Relaxed structures from a DFT study of C on Si's site next to interstitial H in Si (Fd-3m)

They can include metastable forms, forms that only their symmetry keeps from distorting, and reference structures, such as a clean host or a free molecule. Many lattices were held, and may come from another functional. Learned potentials proposed many of the starting structures, and made any amorphous part.

A supercell with the defect (1 C, 1 H and 63 Si atoms, charge -1), relaxed in r2SCAN:
65
Lattice="10.8884 0 0 0 0 10.8885 0 -10.8885 0" pbc="T T T"
Si 5.838 -10.275 0.604
Si 3.499 -1.763 0.583
Si 0.638 -10.187 0.709
Si 3.371 -7.451 0.712
Si 8.803 -7.504 0.668
Si 0.713 -4.709 0.663
Si 6.121 -4.74 0.673
Si 8.8 -2.043 0.676
Si 7.468 -6.12 2.032
Si 10.201 -3.384 2.027
Si 4.765 -3.292 1.958
Si 7.373 -0.665 1.967
Si 2.04 -0.643 2.042
Si 4.717 -8.84 2.052
Si 10.167 -8.828 2.057
Si 2.025 -6.075 2.058
Si 3.373 -10.186 3.444
Si 8.797 -10.221 3.374
Si 0.669 -7.474 3.413
Si 6.125 -7.518 3.386
Si 8.846 -4.765 3.388
Si 3.42 -4.71 3.37
Si 0.704 -2.043 3.379
Si 6.115 -2.034 3.41
Si 4.775 -6.146 4.722
Si 10.241 -0.675 4.731
Si 7.468 -8.869 4.777
Si 2.026 -8.828 4.803
Si 10.199 -6.119 4.771
Si 2.055 -3.386 4.77
Si 7.493 -3.401 4.751
Si 4.75 -0.676 4.784
Si 8.846 -7.506 6.129
Si 0.694 -4.768 6.125
Si 6.131 -4.802 6.079
Si 8.884 -2.036 6.088
Si 0.712 -10.224 6.175
Si 6.116 -10.228 6.166
Si 3.417 -7.507 6.166
Si 3.407 -2.045 6.17
Si 4.798 -3.464 7.438
Si 10.198 -8.871 7.505
Si 2.051 -6.124 7.502
Si 7.492 -6.129 7.482
Si 10.221 -3.404 7.479
Si 7.519 -0.728 7.453
Si 4.749 -8.909 7.581
Si 2.118 -0.667 7.599
Si 6.281 -2.255 8.691
Si 0.698 -7.518 8.849
Si 8.892 -4.803 8.843
Si 3.408 -4.739 8.848
Si 8.805 -10.226 8.857
Si 6.117 -7.479 8.853
Si 0.672 -2.034 8.855
Si 3.48 -10.275 9.133
H 5.156 -1.03 9.816
Si 7.389 -8.907 10.224
Si 4.753 -6.112 10.216
Si 10.25 -6.147 10.198
Si 7.533 -3.464 10.174
Si 2.123 -3.291 10.206
Si 10.186 -0.675 10.221
Si 2.032 -8.842 10.255
C 4.498 -0.369 10.474

A supercell with the defect (1 C, 1 H and 63 Si atoms, charge -1), relaxed in HSE06:
65
Lattice="10.8884 0 0 0 0 10.8885 0 -10.8885 0" pbc="T T T"
Si 5.834 -10.274 0.604
Si 3.5 -1.758 0.582
Si 0.637 -10.186 0.71
Si 8.803 -7.504 0.668
Si 3.371 -7.448 0.713
Si 0.713 -4.708 0.661
Si 6.122 -4.737 0.67
Si 8.799 -2.044 0.673
Si 7.468 -6.119 2.03
Si 10.201 -3.383 2.026
Si 4.765 -3.289 1.957
Si 7.371 -0.665 1.965
Si 2.04 -0.642 2.042
Si 4.715 -8.838 2.053
Si 10.166 -8.827 2.058
Si 2.024 -6.073 2.059
Si 3.373 -10.186 3.445
Si 8.796 -10.224 3.374
Si 0.669 -7.474 3.413
Si 6.127 -7.519 3.385
Si 8.847 -4.765 3.388
Si 3.422 -4.709 3.37
Si 0.705 -2.044 3.378
Si 6.115 -2.034 3.411
Si 4.774 -6.15 4.719
Si 10.242 -0.678 4.73
Si 7.468 -8.87 4.777
Si 2.025 -8.828 4.804
Si 10.199 -6.119 4.771
Si 2.057 -3.385 4.77
Si 7.493 -3.402 4.751
Si 4.75 -0.675 4.785
Si 8.846 -7.508 6.129
Si 0.695 -4.768 6.125
Si 6.131 -4.807 6.075
Si 8.885 -2.037 6.087
Si 0.712 -10.226 6.176
Si 6.116 -10.23 6.168
Si 3.418 -7.507 6.167
Si 3.41 -2.045 6.171
Si 4.802 -3.468 7.434
Si 10.197 -8.872 7.505
Si 2.052 -6.123 7.502
Si 7.492 -6.129 7.481
Si 10.22 -3.404 7.478
Si 7.519 -0.733 7.453
Si 4.749 -8.91 7.583
Si 2.12 -0.667 7.601
Si 6.281 -2.259 8.69
Si 0.699 -7.519 8.847
Si 8.896 -4.807 8.843
Si 3.41 -4.738 8.847
Si 8.803 -10.229 8.856
Si 6.118 -7.478 8.853
Si 0.671 -2.034 8.855
Si 3.479 -10.274 9.138
H 5.146 -1.017 9.826
Si 7.388 -8.908 10.224
Si 4.753 -6.11 10.216
Si 10.253 -6.149 10.198
Si 7.537 -3.466 10.169
Si 2.125 -3.289 10.205
Si 10.186 -0.675 10.22
Si 2.031 -8.838 10.258
C 4.491 -0.362 10.48

A supercell with the defect (1 C, 1 H and 63 Si atoms, charge -1), relaxed in PBEsol:
65
Lattice="10.8884 0 0 0 0 10.8885 0 -10.8885 0" pbc="T T T"
Si 5.837 -10.28 0.595
Si 3.51 -1.758 0.573
Si 0.634 -10.186 0.711
Si 3.366 -7.451 0.718
Si 8.804 -7.498 0.667
Si 0.713 -4.705 0.663
Si 6.111 -4.743 0.683
Si 8.795 -2.037 0.688
Si 4.716 -8.846 2.048
Si 7.467 -6.118 2.035
Si 10.2 -3.385 2.029
Si 4.76 -3.285 1.958
Si 7.366 -0.656 1.969
Si 2.047 -0.64 2.035
Si 10.165 -8.823 2.057
Si 2.02 -6.07 2.063
Si 3.371 -10.185 3.447
Si 8.796 -10.22 3.373
Si 0.668 -7.473 3.414
Si 6.128 -7.526 3.382
Si 8.844 -4.763 3.392
Si 3.421 -4.707 3.37
Si 0.71 -2.046 3.372
Si 6.113 -2.032 3.413
Si 4.778 -6.147 4.715
Si 10.249 -0.671 4.723
Si 7.469 -8.871 4.781
Si 2.024 -8.824 4.805
Si 10.197 -6.119 4.773
Si 2.052 -3.389 4.771
Si 7.492 -3.396 4.754
Si 4.746 -0.677 4.787
Si 8.842 -7.504 6.133
Si 0.689 -4.766 6.128
Si 6.131 -4.799 6.078
Si 8.885 -2.027 6.086
Si 0.714 -10.224 6.176
Si 6.107 -10.222 6.167
Si 3.417 -7.501 6.167
Si 3.396 -2.042 6.174
Si 4.778 -3.475 7.434
Si 10.195 -8.873 7.503
Si 2.047 -6.123 7.503
Si 7.488 -6.121 7.485
Si 10.216 -3.397 7.479
Si 7.521 -0.712 7.45
Si 4.741 -8.906 7.583
Si 2.118 -0.66 7.606
Si 6.312 -2.294 8.661
Si 0.702 -7.528 8.846
Si 8.893 -4.799 8.844
Si 8.804 -10.219 8.864
Si 6.116 -7.477 8.854
Si 3.397 -4.743 8.858
Si 0.669 -2.032 8.857
Si 3.488 -10.281 9.135
H 5.189 -1.056 9.785
Si 7.388 -8.903 10.231
Si 4.749 -6.115 10.219
Si 10.258 -6.147 10.195
Si 7.537 -3.474 10.196
Si 2.124 -3.284 10.211
Si 10.183 -0.676 10.224
Si 2.035 -8.848 10.258
C 4.524 -0.388 10.449

A supercell with the defect (1 C, 1 H and 63 Si atoms, charge -1), relaxed in RPBE:
65
Lattice="10.8884 0 0 0 0 10.8885 0 -10.8885 0" pbc="T T T"
Si 5.843 -10.277 0.6
Si 3.505 -1.765 0.578
Si 0.636 -10.186 0.71
Si 3.368 -7.451 0.715
Si 8.804 -7.5 0.667
Si 0.712 -4.708 0.663
Si 6.113 -4.742 0.681
Si 8.798 -2.038 0.685
Si 4.717 -8.844 2.05
Si 7.467 -6.119 2.034
Si 10.2 -3.385 2.029
Si 4.76 -3.29 1.96
Si 7.371 -0.658 1.97
Si 2.045 -0.642 2.037
Si 10.166 -8.825 2.057
Si 2.021 -6.072 2.061
Si 3.372 -10.186 3.446
Si 8.797 -10.221 3.374
Si 0.668 -7.473 3.414
Si 6.127 -7.522 3.383
Si 8.844 -4.763 3.391
Si 3.421 -4.708 3.371
Si 0.709 -2.045 3.375
Si 6.114 -2.032 3.411
Si 4.776 -6.147 4.717
Si 10.245 -0.673 4.726
Si 7.469 -8.869 4.779
Si 2.024 -8.826 4.805
Si 10.197 -6.118 4.773
Si 2.053 -3.388 4.771
Si 7.491 -3.398 4.754
Si 4.748 -0.677 4.787
Si 8.843 -7.503 6.132
Si 0.691 -4.766 6.127
Si 6.129 -4.799 6.08
Si 8.884 -2.031 6.087
Si 0.711 -10.224 6.175
Si 6.11 -10.222 6.166
Si 3.417 -7.502 6.165
Si 3.4 -2.042 6.173
Si 4.783 -3.471 7.437
Si 10.196 -8.871 7.504
Si 2.048 -6.123 7.503
Si 7.488 -6.123 7.485
Si 10.217 -3.399 7.48
Si 7.521 -0.717 7.451
Si 4.743 -8.905 7.58
Si 2.115 -0.661 7.601
Si 6.306 -2.283 8.666
Si 0.7 -7.523 8.847
Si 8.892 -4.799 8.845
Si 8.804 -10.22 8.862
Si 6.116 -7.478 8.854
Si 3.4 -4.742 8.856
Si 0.67 -2.033 8.857
Si 3.484 -10.277 9.127
H 5.181 -1.05 9.791
Si 7.389 -8.904 10.229
Si 4.75 -6.114 10.219
Si 10.255 -6.147 10.197
Si 7.535 -3.469 10.19
Si 2.122 -3.29 10.211
Si 10.184 -0.676 10.223
Si 2.034 -8.846 10.255
C 4.521 -0.388 10.451
